Relaxed structures: amorphous As9Ge6Se72S13

A learned potential made each cell by melting and quenching, and DFT then relaxed it at 0 K.

A cell of the glass, with its volume free (As8Ge6S13Se70), relaxed in r2SCAN+rVV10:
97
Lattice="14.2231 0 0 0 14.2231 0 0 0 14.2231" pbc="T T T"
Se 5.148 7.877 0.047
Se 2.409 5.12 0.126
As 3.568 12.631 0.188
S 13.774 13.608 0.16
Se 13.671 7.261 0.303
Se 5.702 1.075 0.486
Se 7.357 8.26 0.7
Se 11.454 6.803 0.852
Se 11.747 13.512 1.024
Se 9.396 2.55 1.146
Se 8.6 12.006 1.193
Se 14.174 9.114 1.751
Se 6.272 5.005 1.909
Se 2.194 8.593 2.175
S 10.012 10.644 2.188
Se 2.274 12.257 2.207
Se 6.615 0.62 2.603
Se 4.284 3.857 2.648
S 6.995 9.347 2.579
As 11.936 11.717 2.635
Se 6.775 12.526 2.668
Ge 11.91 5.991 3.044
Se 12.293 2.427 3.179
Se 13.655 4.354 3.303
Se 2.076 0.045 3.443
S 9.986 5.043 3.631
Se 2.275 6.89 3.793
Se 6.234 7.975 4.111
Se 12.357 7.857 4.455
Se 11.18 13.118 4.523
Se 0.053 13.651 4.517
Se 4.94 2.744 4.578
Se 9.044 1.891 4.72
As 10.905 3.398 4.938
Se 0.528 11.409 5.141
As 8.378 7.53 5.193
Se 4.257 12.688 5.237
Se 9.332 12.108 5.438
Se 5.996 11.212 5.819
Se 2.051 7.89 5.89
Se 3.696 4.268 6.049
Se 7.196 5.747 6.314
Se 11.478 6.764 6.373
As 7.888 2.509 6.749
Se 10.34 10.307 6.705
Se 4.411 0.25 6.805
Se 4.25 7.837 6.811
Se 12.547 1.244 7.093
Se 8.416 9.07 7.113
Se 1.748 11.421 7.113
S 8.869 4.516 7.156
Se 0.243 4.749 7.233
Se 4.961 9.948 7.522
Se 13.368 6.737 7.777
Se 3.987 3.752 8.285
Se 13.975 0.163 8.549
Se 9.098 1.324 8.466
Se 11.157 2.433 8.606
Se 0.242 10.566 8.833
Se 4.108 13.532 8.938
Se 1.372 1.885 8.972
Se 0.067 3.72 9.443
Se 1.733 7.188 9.432
Se 7.525 11.978 9.403
Se 5.161 5.419 9.546
Se 11.354 12.383 9.645
S 11.131 8.644 9.681
Se 6.202 13.831 9.941
S 1.663 9.394 9.986
Se 8.74 5.365 10.065
S 6.901 4.282 10.441
Se 4.639 9.075 10.577
S 6.777 8.521 10.84
Ge 11.177 10.437 11.01
Se 1.335 12.812 11.186
Se 11.337 7.071 11.259
Ge 7.476 10.604 11.37
S 11.698 13.675 11.415
Se 1.477 6.39 11.635
S 3.57 3.253 11.764
Se 8.59 1.585 12.018
Se 9.191 6.751 12.037
As 3.66 5.491 12.253
Se 0.188 2.58 12.434
S 11.255 3.772 12.378
Ge 13.466 12.652 12.372
Se 13.022 10.326 12.495
Se 9.473 10.499 12.626
Se 2.553 14.132 12.678
Ge 4.635 9.746 12.865
S 6.083 11.441 12.925
As 10.589 1.834 13.364
As 2.326 2.794 13.61
Se 13.007 4.1 13.642
Se 2.574 10.596 13.678
Se 6.487 4.615 13.834
Ge 7.522 2.449 13.961

A cell of the glass, with its volume free (As10Ge6S13Se73), relaxed in r2SCAN+rVV10:
102
Lattice="14.5746 0 0 0 14.5746 0 0 0 14.5746" pbc="T T T"
Se 12.416 10.07 0.099
Se 10.201 6.281 0.25
Se 12.337 14.485 0.269
Se 2.714 11.665 0.494
As 14.426 13.34 0.47
Se 3.045 0.582 0.603
Se 2.708 9.28 0.929
Se 8.617 13.404 1.003
Se 1.273 6.019 1.311
Se 7.216 6.748 1.29
Se 11.728 4.851 1.379
Se 13.483 11.423 1.684
Se 9.807 1.488 2.031
Se 14.509 2.53 1.988
Se 6.492 13.735 2.011
Se 7.019 2.837 2.248
Se 5.391 7.634 2.446
Se 6.228 9.873 2.369
Ge 1.849 1.226 2.576
Se 0.299 4.661 2.936
Se 10.695 3.6 3.007
S 2.691 9.224 3.105
Se 9.363 12.288 3.075
As 0.419 8.97 3.357
Se 5.675 4.228 3.628
Se 3.68 2.156 3.75
Se 11.42 9.598 3.69
S 1.243 13.943 3.747
Se 7.778 5.298 4.001
As 7.655 13.578 4.143
Se 8.802 1.156 4.186
As 9.6 8.17 4.247
Se 4.267 12.342 4.231
S 12.453 0.261 4.547
Se 6.061 10.714 4.52
Se 0.197 10.828 4.941
Se 0.152 7.367 5.152
Ge 14.556 0.37 5.31
S 10.743 6.594 5.481
As 11.804 11.132 5.542
S 0.453 2.556 5.6
Se 7.133 6.622 5.843
Ge 2.681 2.536 5.87
Se 8.458 9.399 6.026
Se 9.461 11.565 6.032
S 11.697 1.382 6.078
S 3.212 9.765 6.419
As 3.384 12.055 6.424
Se 9.598 3.864 6.708
As 0.019 9.215 6.747
Se 3.45 4.478 6.968
S 3.295 0.779 7.087
As 9.214 6.191 7.117
Se 12.265 9.676 7.375
Se 5.602 12.092 7.445
Se 14.486 13.892 7.452
Se 10.995 0.06 7.715
Se 8.673 0.548 7.652
As 5.328 3.335 8.128
Se 13.465 3.176 8.289
Ge 1.543 0.689 8.52
Se 8.669 2.692 8.602
Ge 3.258 9.625 8.618
Se 12.216 6.528 8.986
S 3.006 7.436 8.974
S 0.931 2.744 9.222
Se 5.707 5.452 9.345
Se 5.132 10.868 9.422
S 9.699 11.397 9.737
Se 12.119 4.267 9.8
Se 7.99 5.602 9.842
Se 1.309 10.29 9.858
Se 4.684 0.154 10.134
Se 4.663 2.5 10.351
Se 2.432 14.081 10.375
As 1.437 7.964 10.533
Se 7.963 12.282 10.744
Se 12.755 7.764 10.924
Se 11.187 11.032 11.336
Se 13.494 13.835 11.348
Se 7.55 1.177 11.716
Se 8.624 4.302 11.826
Se 10.771 8.756 11.779
Se 9.605 0.064 11.924
S 10.959 1.885 11.957
Se 7.228 10.477 12.205
Se 2.88 8.623 12.344
Se 1.608 2.572 12.356
Se 5.708 6.3 12.517
Se 10.453 5.509 12.602
Ge 12.813 1.027 12.81
Se 0.325 12.563 12.795
Se 13.963 3.107 12.898
Se 3.957 12.001 13.141
Se 3.458 6.495 13.159
Se 6.261 1.267 13.678
Se 14.233 8.9 13.745
S 6.852 7.644 13.816
Se 6.288 11.83 13.82
Se 14.219 6.594 14.192
Se 2.922 2.752 14.253
Se 6.447 3.462 14.571

A cell of the glass, with its volume free (As8Ge6S13Se71), relaxed in r2SCAN+rVV10:
98
Lattice="14.4143 0 0 0 14.4143 0 0 0 14.4143" pbc="T T T"
Se 2.616 8.681 0.163
Se 12.325 4.882 0.343
Se 1.506 11.675 0.328
Se 5.856 1.672 0.605
Se 10.54 0.082 0.696
Se 7.424 9.876 0.757
Se 7.226 12.177 0.834
Se 10.306 12.158 0.884
As 4.244 14.254 0.905
Se 2.185 5.268 1.189
Se 13.184 8.086 1.279
Se 0.926 13.736 1.333
As 3.382 10.581 1.438
Se 8.283 5.987 1.651
As 2.907 3.104 1.985
Se 12.345 11.645 1.99
S 5.189 3.12 2.137
Se 6.138 6.717 2.224
Se 13.069 2.246 2.393
Se 11.408 8.814 2.647
S 10.982 2.808 2.847
Se 6.481 9.006 2.826
Ge 10.188 0.704 2.976
Se 4.505 13.35 3.158
Se 7.863 0.676 3.362
Se 2.073 9.915 3.407
Se 0.644 13.098 3.607
Se 11.217 6.561 3.771
Se 3.1 7.872 3.871
As 2.549 0.165 3.963
Se 11.552 11.822 4.199
Se 2.931 3.816 4.297
Se 14.03 2.236 4.541
Se 7.999 11.42 4.5
Se 0.653 4.332 4.577
Se 9.129 6.212 4.662
Se 8.668 9.108 4.683
Se 11.542 14.142 4.691
Se 14.326 7.986 5.379
Se 7.831 1.611 5.519
Se 4.641 8.71 5.546
Ge 12.018 7.675 5.812
Se 3.119 14.157 6.305
Se 5.497 6.756 6.449
Se 10.53 9.406 6.397
S 6.894 11.277 6.469
Se 14.373 12.453 6.626
Se 1.646 10.765 6.907
Se 6.206 13.282 6.909
S 8.139 0.02 6.973
Se 2.255 5.267 7.154
S 12.01 6.065 7.332
Se 0.521 8.86 7.517
Se 1.077 14.345 7.458
Se 9.451 3.911 7.777
As 9.846 6.279 7.976
Se 7.138 4.008 8.13
Se 4.092 6.285 8.287
Se 1.868 3.46 8.578
Se 12.657 2.976 8.734
Se 8.057 9.34 9.026
Se 4.592 9.609 9.135
Se 9.962 1.13 9.548
Se 14.369 4.242 9.718
Se 11.575 10.293 9.697
Se 4.239 11.868 9.732
S 9.825 13.371 9.703
Se 4.45 0.759 10.116
S 13.224 14.065 10.261
Se 6.93 3.573 10.42
Se 10.331 6.41 10.379
Ge 9.894 8.717 10.381
Se 0.722 10.918 10.412
Se 6.685 1.23 10.532
As 12.117 1.593 10.629
Se 6.28 6.856 10.732
Se 2.157 7.11 10.741
As 6.357 9.295 10.723
As 1.336 1.607 11.534
Se 2.734 11.713 11.491
Ge 4.224 6.654 11.879
Ge 11.031 11.039 11.874
Se 9.604 12.955 11.885
Se 14.206 9.726 12.169
Se 14.316 14.164 12.17
Se 3.5 0.875 12.285
Se 4.06 4.32 12.323
S 0.891 6.381 12.432
S 9.723 9.322 12.536
S 12.881 11.195 13.158
S 11.221 3.752 13.27
Ge 1.966 4.61 13.348
S 0.757 2.718 13.415
Se 4.707 8.235 13.556
Se 8.062 5.522 13.682
Se 9.075 3.436 13.846
Se 12.091 7.137 13.896
S 5.438 12.814 14.035

A cell of the glass, with its volume free (As10Ge6S13Se73), relaxed in r2SCAN+rVV10:
102
Lattice="14.5377 0 0 0 14.5377 0 0 0 14.5377" pbc="T T T"
Se 14.232 2.82 0.031
Se 8.878 3.213 0.037
As 8.005 10.988 0.165
Se 6.331 6.517 0.792
Se 12.969 6.577 1.13
Se 8.977 8.983 1.168
Se 3.098 3.734 1.259
As 10.801 5.433 1.332
Se 11.439 11.584 1.526
Se 1.797 7.73 1.567
Se 6.157 14.045 1.684
Se 0.086 13.145 1.787
Se 11.938 0.627 2.021
Se 6.314 1.779 2.101
Se 0.918 9.897 2.225
S 2.064 14.105 2.232
Se 10.206 2.123 2.737
Se 4.174 2.408 2.882
Se 11.76 3.861 2.97
Se 6.31 9.582 3.144
Se 11.002 13.267 3.098
Se 8.007 11.426 3.508
Se 0.969 4.368 3.607
Se 4.317 6.5 3.645
Ge 1.931 6.571 3.66
Se 6.627 13.186 3.902
Se 2.796 13.132 4.059
S 4.671 10.255 4.322
Se 11.872 7.381 4.446
Se 10.35 5.648 5.005
Se 13.23 11.87 5.02
Se 4.841 4.739 5.104
Se 13.518 14.398 5.137
S 0.954 7.871 5.181
As 2.421 0.539 5.455
Se 8.197 3.456 5.59
Se 14.242 4.341 5.615
Ge 13.697 6.636 5.773
Se 9.804 0.114 6.111
Se 5.09 9.246 6.323
Se 8.883 10.28 6.587
S 14.495 11.232 6.582
Se 0.49 0.006 6.834
Se 9.285 6.856 6.843
Se 4.059 0.025 7.145
Ge 9.465 2.198 7.162
Se 2.42 3.317 7.216
Ge 7.732 5.123 7.229
Se 5.41 5.661 7.203
Se 7.511 12.087 7.361
Se 3.131 9.724 7.457
Se 4.508 2.342 7.654
Se 11.466 3.271 7.899
Se 13.401 6.97 8.117
Se 9.249 13.47 8.082
Se 1.182 6.615 8.439
Se 13.136 11.36 8.421
Se 10.12 9.768 8.46
As 4.084 11.504 8.822
Se 7.999 1.903 9.028
S 1.119 2.981 8.966
Se 12.138 0.266 9.177
Se 8.044 4.243 9.451
Se 8.577 8.329 9.639
S 2.183 12.48 9.633
Se 14.324 9.82 9.655
As 11.213 2.277 10.12
As 1.247 4.942 10.18
S 3.492 5.033 10.171
As 3.806 7.291 10.326
Se 10.049 6.885 10.676
Se 4.821 10.167 10.668
Se 6.596 13.342 10.682
S 13.069 3.328 11.014
Se 1.203 11.134 11.055
Se 12.015 13.392 11.124
As 2.886 1.062 11.397
Se 8.461 12.096 11.419
Se 5.908 7.143 11.527
Se 0.686 0.107 11.699
Se 6.243 0.519 12.243
Se 2.346 7.846 12.189
S 13.108 7.854 12.309
Se 10.981 8.307 12.409
Ge 13.674 1.747 12.504
S 2.571 3.013 12.478
Se 7.826 10.08 12.471
Se 4.265 11.694 12.561
S 7.907 4.123 12.689
Se 11.695 0.425 12.847
Se 5.789 3.595 12.859
Se 4.194 0.07 13.302
Ge 5.16 5.86 13.362
Se 13.539 5.995 13.476
Se 2.772 5.99 13.568
S 10.861 4.043 14.079
Se 10.124 12.151 14.231
Se 8.339 7.243 14.266
S 0.422 12.391 14.296
As 1.986 2.029 14.445
As 1.253 10.286 14.424
Se 3.712 10.618 14.53

A cell of the glass, with its volume free (As8Ge6S13Se71), relaxed in r2SCAN+rVV10:
98
Lattice="14.2361 0 0 0 14.2361 0 0 0 14.2361" pbc="T T T"
Se 11.883 1.064 0.062
As 3.209 6.36 0.245
As 6.232 2.656 0.333
Ge 7.254 6.129 0.353
Se 8.844 7.905 0.478
Se 3.232 1.081 1.162
Se 0.816 4.156 1.306
Se 4.976 12.394 1.32
As 0.858 1.674 1.38
Se 13.148 11.816 1.359
Se 6.758 10.917 1.802
Se 11.131 5.006 1.923
Se 3.12 11.038 1.899
Se 12.401 8.375 2.01
Ge 10.333 7.217 2.205
Se 9.638 12.881 2.224
Se 11.373 1.599 2.314
Se 5.999 5.649 2.296
S 2.752 7.135 2.338
Se 11.631 10.554 2.649
Se 9.156 0.976 2.691
As 4.879 7.795 2.753
Se 0.156 13.158 2.817
S 8.046 11.857 3.323
Se 1.952 4.087 3.401
Se 1.983 11.925 3.729
Se 5.74 1.316 3.829
Se 0.98 1.924 3.797
Se 9.015 8.031 4.002
Se 11.89 5.012 4.173
Se 8.393 3.985 4.453
Se 0.689 8.978 4.546
Se 5.173 13.576 4.921
S 0.237 6.878 4.957
Se 5.025 3.183 5.052
Se 10.575 3.332 5.146
Se 4.57 7.651 5.135
Se 11.624 13.339 5.185
Se 6.002 9.572 5.519
S 9.659 12.945 6.042
Se 9.802 7.367 6.119
Se 2.11 9.571 6.342
Se 9.446 10.738 6.313
As 7.081 3.331 6.385
Se 11.821 8.489 6.566
S 13.316 6.886 6.688
Se 0.774 12.963 6.771
Se 6.652 13.615 6.756
S 7.025 5.507 7.054
Se 12.918 13.867 7.137
Se 13.257 3.581 7.585
S 2.491 5.594 7.659
Se 0.637 10.753 7.718
Se 5.673 9.926 7.792
Se 3.471 0.609 7.93
Se 0.782 2.1 8.147
Se 9.742 2.121 8.285
Se 5.008 13.217 8.433
Se 9.277 10.548 8.691
Se 7.524 8.958 8.841
Se 4.449 2.568 8.927
Ge 2.365 3.721 8.927
Se 6.199 5.568 9.09
Se 11.553 3.349 9.164
Se 9.689 14.176 9.2
Ge 2.065 6.67 9.574
Se 0.253 8.209 9.71
Se 12.557 11.928 10.224
S 3.651 8 10.399
Se 2.658 11.455 10.361
Se 7.862 4.94 10.639
Se 11.044 6.844 10.691
Se 12.707 14.187 10.859
Se 1.843 4.792 10.978
Ge 1.933 9.31 11.009
S 8.895 6.863 11.123
As 0.852 14.071 11.223
Se 9.425 0.246 11.517
Se 6.724 12.069 11.495
As 7.042 0.266 11.583
S 9.815 10.079 11.836
S 3.971 14.055 11.802
Se 11.877 10.778 12.172
Se 1.069 2.015 12.309
Se 4.874 3.213 12.634
Se 13.021 4.366 12.616
Se 5.928 6.884 12.713
As 3.096 12.124 12.669
Se 11.287 2.735 12.783
Se 11.885 6.385 12.855
Se 8.258 11.157 12.999
Ge 3.282 1.509 13.091
S 0.973 12.815 13.126
Se 1.21 9.356 13.292
Se 1.041 7.047 13.56
S 4.525 8.129 13.878
Se 7.192 0.492 13.985
Se 8.205 4.009 14.069

A cell of the glass, with its volume free (As10Ge6S13Se73), relaxed in r2SCAN+rVV10:
102
Lattice="14.5335 0 0 0 14.5335 0 0 0 14.5335" pbc="T T T"
S 1.606 7.668 0.027
Se 8.137 0.266 0.109
Se 0.886 13.112 0.106
Se 4.676 1.103 0.209
As 10.97 9.698 0.331
Se 14.293 3.929 0.686
Se 6.055 7.066 0.72
Ge 2.033 3.23 0.829
Se 2.897 9.246 0.875
S 9.505 5.465 1.029
Se 12.363 7.877 1.041
As 9.323 2.022 1.341
S 3.385 4.98 1.271
Se 9.358 12.36 1.566
Se 6.443 3.564 2.025
Ge 7.512 5.695 2.028
Se 4.183 12.205 2.19
Se 14.288 13.053 2.237
Ge 10.705 6.828 2.338
Se 10.807 0.516 2.54
Se 2.077 1.588 2.545
Se 10.905 10.828 2.5
Se 6.001 10.761 2.598
Se 3.639 8.197 2.847
Se 12.292 2.316 3.14
S 7.988 2.418 3.126
As 7.483 12.589 3.126
Se 0.362 11.009 3.164
Se 9.121 8.364 3.344
Se 11.944 5.768 4.083
Se 7.836 6.511 4.213
As 2.531 3.093 4.336
Se 1.768 8.139 4.253
Se 3.467 13.017 4.263
Se 12.724 7.902 4.736
Se 4.663 2.18 5.093
Se 8.428 11.669 5.114
As 1.494 11.866 5.106
Se 11.936 12.468 5.446
As 12.204 1.712 5.465
Se 13.535 14.186 5.452
S 4.432 5.71 5.634
Se 10.932 8.796 5.932
Se 2.188 9.7 5.949
Se 1.547 1.783 6.094
Se 14.083 3.016 6.285
Se 9.399 0.425 6.354
Se 5.921 8.714 6.351
Se 7.58 13.49 6.437
Se 4.798 3.974 6.702
S 9.513 4.519 6.756
Se 7.697 3.226 7.14
Se 5.838 10.833 7.344
S 12.363 5.465 7.445
Se 7.725 7.755 7.494
Se 1.372 5.749 7.557
Ge 11.636 12.535 7.81
Se 5.882 1.054 8.09
Se 11.869 9.164 8.131
Se 10.507 0.054 8.39
S 10.436 10.767 8.536
As 10.816 4.26 8.578
S 13.705 12.389 8.712
Se 14.369 14.503 8.661
Ge 14.014 5.394 8.958
Se 6.782 6.238 9.038
Se 2.498 11.588 9.046
S 2.901 5.481 9.136
Se 4.638 10.641 9.335
As 7.46 2.134 9.394
Se 3.713 7.517 9.38
Se 1.003 9.726 9.391
Se 9.902 6.105 9.895
Se 14.07 3.315 10.133
Se 2.898 1.124 10.256
Se 4.515 13.896 10.279
S 13.785 7.066 10.435
Se 0.866 0.177 10.82
Se 5.924 3.441 10.756
Se 8.494 12.934 10.76
Se 2.257 8.536 10.93
Se 6.342 7.394 11.027
Ge 11.741 6.644 11.284
Se 10.806 12.721 11.31
S 0.873 3.998 11.729
Se 11.674 0.305 11.808
Se 11.036 8.89 11.849
Se 13.12 10.012 12.016
Se 7.393 11.349 12.102
Se 3.896 12.551 12.15
Se 8.341 7.127 12.404
Se 7.017 3.565 12.833
Se 11.96 4.855 12.833
As 6.486 1.206 13.116
As 14.264 5.352 13.254
Se 2.917 2.08 13.467
Se 5.859 12.554 13.452
Se 2.937 6.032 13.898
S 12.117 0.315 13.984
Se 7.543 8.483 14.132
Se 14.294 0.598 14.202
Se 12.863 11.011 14.208
